Relaxed surfaces of BiNiO4 (I41md)

Miller indices refer to the conventional cell with roughly a = 6.9 Å, c = 6.3 Å. A slab's termination, or an adsorbate's site, needn't be the most stable one. Unless it was free, the lattice is the bulk crystal's, which may come from another functional.

A (100) slab with H2O added as an adsorbate (Bi6H2Ni6O25, net moment 6 μB), relaxed in r2SCAN+U with the first 12 atoms held:
39
Lattice="6.1684 0 0 0 6.7582 0 0 0 23.7892" pbc="T T F"
O 4.419 0 6.025
O 1.725 6.754 5.996
O 6.055 2.15 7.015
O 6.052 4.612 7.024
Bi 6.146 0.003 7.125
O 3.178 2.088 7.226
O 3.177 4.679 7.236
Ni 3.042 0 7.293
Bi 1.538 3.383 7.328
Ni 4.588 3.381 7.354
O 1.569 0.004 8.525
O 4.521 0.005 8.545
O 1.406 3.298 9.382
O 4.738 3.314 9.363
Ni 6.136 3.352 10.644
O 0.094 5.424 10.586
O 2.939 5.437 10.57
Ni 1.478 6.72 10.635
Bi 4.626 6.712 10.635
O 2.954 1.236 10.704
O 0.085 1.262 10.716
Bi 3.088 3.34 10.661
O 1.411 3.387 11.92
O 4.758 3.419 11.915
O 4.514 6.526 12.739
O 1.591 6.572 12.779
O 3.238 2.007 13.819
Ni 4.616 3.312 13.885
O 6.052 2.038 14.026
Bi 1.571 3.259 14.023
Ni 3.072 6.67 13.995
Bi 6.149 6.655 14.129
O 3.197 4.561 14.181
O 6.091 4.499 14.367
O 1.729 0.081 15.31
O 4.448 6.736 15.266
H 1.779 1.429 15.952
O 1.707 2.443 16.207
H 2.536 2.691 16.637

A (100) slab with H2O added as an adsorbate (Bi6H2Ni6O25, net moment 6 μB), relaxed in r2SCAN+U with the first 12 atoms held:
39
Lattice="6.1684 0 0 0 6.7582 0 0 0 23.7892" pbc="T T F"
O 4.419 0 6.025
O 1.725 6.754 5.996
O 6.055 2.15 7.015
O 6.052 4.612 7.024
Bi 6.146 0.003 7.125
O 3.178 2.088 7.226
O 3.177 4.679 7.236
Ni 3.042 0 7.293
Bi 1.538 3.383 7.328
Ni 4.588 3.381 7.354
O 1.569 0.004 8.525
O 4.521 0.005 8.545
O 1.41 3.441 9.388
O 4.732 3.425 9.381
Ni 1.482 0.044 10.62
Bi 4.623 0.046 10.618
O 0.099 1.336 10.612
O 2.946 1.314 10.573
Bi 3.081 3.42 10.693
Ni 6.144 3.401 10.658
O 0.084 5.51 10.726
O 2.946 5.523 10.679
O 4.77 3.318 11.919
O 1.418 3.361 11.951
O 4.508 0.23 12.721
O 1.631 0.164 12.814
O 3.268 4.769 13.767
Ni 4.639 3.475 13.875
Ni 3.125 0.075 14.006
O 6.078 4.737 13.982
Bi 6.145 0.118 14.066
Bi 1.606 3.519 14.121
O 3.246 2.228 14.185
O 6.094 2.25 14.299
O 4.489 0.011 15.253
O 1.761 0.012 15.37
H 1.78 5.896 15.843
O 1.61 4.144 16.135
H 2.385 3.787 16.591

A (100) slab with H2O added as an adsorbate (Bi6H2Ni6O25, net moment 6 μB), relaxed in r2SCAN+U with the first 12 atoms held:
39
Lattice="6.1684 0 0 0 6.7582 0 0 0 23.7892" pbc="T T F"
O 4.419 0 6.025
O 1.725 6.754 5.996
O 6.055 2.15 7.015
O 6.052 4.612 7.024
Bi 6.146 0.003 7.125
O 3.178 2.088 7.226
O 3.177 4.679 7.236
Ni 3.042 0 7.293
Bi 1.538 3.383 7.328
Ni 4.588 3.381 7.354
O 1.569 0.004 8.525
O 4.521 0.005 8.545
O 1.41 3.439 9.387
O 4.728 3.425 9.381
Ni 1.482 0.035 10.619
Bi 4.623 0.04 10.617
O 0.099 1.326 10.619
O 2.941 1.309 10.578
Bi 3.079 3.413 10.694
Ni 6.144 3.4 10.657
O 0.086 5.501 10.72
O 2.949 5.521 10.681
O 4.769 3.329 11.919
O 1.416 3.369 11.952
O 4.507 0.217 12.721
O 1.63 0.158 12.815
O 3.269 4.753 13.796
Ni 4.641 3.46 13.876
Ni 3.125 0.077 14.006
O 6.076 4.725 13.992
Bi 6.143 0.102 14.063
Bi 1.606 3.503 14.126
O 3.247 2.206 14.155
O 6.098 2.237 14.294
O 4.49 0.017 15.254
O 1.766 0.008 15.37
H 1.816 5.902 15.849
O 1.61 4.09 16.146
H 2.36 3.681 16.598

A (100) slab with NH3 added as an adsorbate (Bi6H3NNi6O24, net moment 6 μB), relaxed in r2SCAN+U with the first 12 atoms held:
40
Lattice="6.1684 0 0 0 6.7582 0 0 0 23.7892" pbc="T T F"
O 4.419 0 6.025
O 1.725 6.754 5.996
O 6.055 2.15 7.015
O 6.052 4.612 7.024
Bi 6.146 0.003 7.125
O 3.178 2.088 7.226
O 3.177 4.679 7.236
Ni 3.042 0 7.293
Bi 1.538 3.383 7.328
Ni 4.588 3.381 7.354
O 1.569 0.004 8.525
O 4.521 0.005 8.545
O 1.419 3.418 9.376
O 4.733 3.413 9.35
Ni 1.47 0.037 10.632
Bi 4.618 0.029 10.644
O 0.077 1.335 10.617
O 2.947 1.308 10.607
Bi 3.108 3.408 10.645
Ni 6.116 3.398 10.64
O 0.078 5.49 10.694
O 2.935 5.505 10.693
O 1.4 3.347 11.874
O 4.735 3.38 11.972
O 1.567 0.145 12.772
O 4.501 0.138 12.761
Bi 1.525 3.445 13.892
O 3.117 4.798 13.922
Ni 3.022 0.049 14.011
Bi 6.134 0.093 14.149
O 3.134 2.159 14.132
Ni 4.562 3.481 14.087
O 6.079 4.705 14.153
O 6.073 2.222 14.393
O 1.705 6.75 15.313
O 4.42 6.753 15.296
N 4.426 3.759 16.128
H 4.186 4.747 16.231
H 3.73 3.158 16.553
H 5.313 3.578 16.579

A (100) slab with NH3 added as an adsorbate (Bi6H3NNi6O24, net moment 8 μB), relaxed in r2SCAN+U with the first 12 atoms held:
40
Lattice="6.1684 0 0 0 6.7582 0 0 0 23.7892" pbc="T T F"
O 4.419 0 6.025
O 1.725 6.754 5.996
O 6.055 2.15 7.015
O 6.052 4.612 7.024
Bi 6.146 0.003 7.125
O 3.178 2.088 7.226
O 3.177 4.679 7.236
Ni 3.042 0 7.293
Bi 1.538 3.383 7.328
Ni 4.588 3.381 7.354
O 1.569 0.004 8.525
O 4.521 0.005 8.545
O 4.72 3.331 9.343
O 1.421 3.326 9.38
Bi 3.104 3.358 10.639
O 0.08 5.433 10.612
O 2.943 5.46 10.616
Ni 1.474 6.737 10.632
Bi 4.625 6.734 10.64
O 0.084 1.286 10.703
O 2.953 1.252 10.709
Ni 6.127 3.364 10.657
O 1.442 3.404 11.94
O 4.706 3.388 11.967
O 1.577 6.624 12.756
O 4.521 6.619 12.775
Ni 4.597 3.314 13.939
Bi 1.589 3.302 13.975
Bi 0.007 6.68 14.016
O 3.145 1.97 14.091
Ni 3.028 6.701 14.1
O 6.117 2.043 14.267
O 3.117 4.635 14.367
O 6.117 4.563 14.442
O 4.531 0.07 15.499
O 1.543 0.034 15.56
H 1.645 5.944 16.011
H 4.537 5.028 16.291
N 4.478 5.995 16.602
H 5.273 6.222 17.195

A (100) slab with NH3 added as an adsorbate (Bi6H3NNi6O24, net moment 6 μB), relaxed in r2SCAN+U with the first 12 atoms held:
40
Lattice="6.1684 0 0 0 6.7582 0 0 0 23.7892" pbc="T T F"
O 4.419 0 6.025
O 1.725 6.754 5.996
O 6.055 2.15 7.015
O 6.052 4.612 7.024
Bi 6.146 0.003 7.125
O 3.178 2.088 7.226
O 3.177 4.679 7.236
Ni 3.042 0 7.293
Bi 1.538 3.383 7.328
Ni 4.588 3.381 7.354
O 1.569 0.004 8.525
O 4.521 0.005 8.545
O 1.405 3.435 9.381
O 4.737 3.421 9.363
Ni 1.479 0.034 10.636
Bi 4.627 0.039 10.637
O 0.096 1.33 10.606
O 2.943 1.313 10.591
Ni 6.134 3.401 10.643
Bi 3.087 3.412 10.658
O 0.086 5.493 10.7
O 2.948 5.513 10.684
O 4.755 3.35 11.915
O 1.406 3.372 11.917
O 4.515 0.167 12.741
O 1.593 0.139 12.774
Ni 4.605 3.441 13.881
O 3.217 4.742 13.891
Ni 3.063 0.065 14.005
Bi 1.563 3.464 14.022
Bi 6.149 0.085 14.126
O 3.2 2.176 14.139
O 6.048 4.694 14.103
O 6.068 2.233 14.35
O 4.451 0.014 15.279
O 1.715 6.728 15.315
H 1.814 5.102 16.195
N 1.73 4.073 16.317
H 2.557 3.686 16.754
H 0.909 3.836 16.859

A (100) slab with NH3 added as an adsorbate (Bi6H3NNi6O24, net moment 6 μB), relaxed in r2SCAN+U with the first 12 atoms held:
40
Lattice="6.1684 0 0 0 6.7582 0 0 0 23.7892" pbc="T T F"
O 4.419 0 6.025
O 1.725 6.754 5.996
O 6.055 2.15 7.015
O 6.052 4.612 7.024
Bi 6.146 0.003 7.125
O 3.178 2.088 7.226
O 3.177 4.679 7.236
Ni 3.042 0 7.293
Bi 1.538 3.383 7.328
Ni 4.588 3.381 7.354
O 1.569 0.004 8.525
O 4.521 0.005 8.545
O 1.41 3.437 9.388
O 4.726 3.423 9.381
Ni 1.482 0.033 10.621
Bi 4.623 0.039 10.615
O 0.1 1.325 10.624
O 2.941 1.308 10.579
Bi 3.077 3.411 10.697
Ni 6.144 3.4 10.658
O 0.086 5.5 10.719
O 2.949 5.519 10.678
O 4.77 3.331 11.916
O 1.417 3.373 11.964
O 4.505 0.202 12.717
O 1.632 0.15 12.81
O 3.27 4.75 13.818
Ni 4.64 3.453 13.862
Ni 3.125 0.079 14.006
O 6.068 4.721 14.011
Bi 6.142 0.096 14.052
O 3.254 2.193 14.122
Bi 1.612 3.496 14.139
O 6.089 2.23 14.304
O 4.495 0.019 15.258
O 1.761 0.016 15.369
H 1.806 5.894 15.844
N 1.678 4.113 16.231
H 2.474 3.647 16.664
H 0.846 3.746 16.688
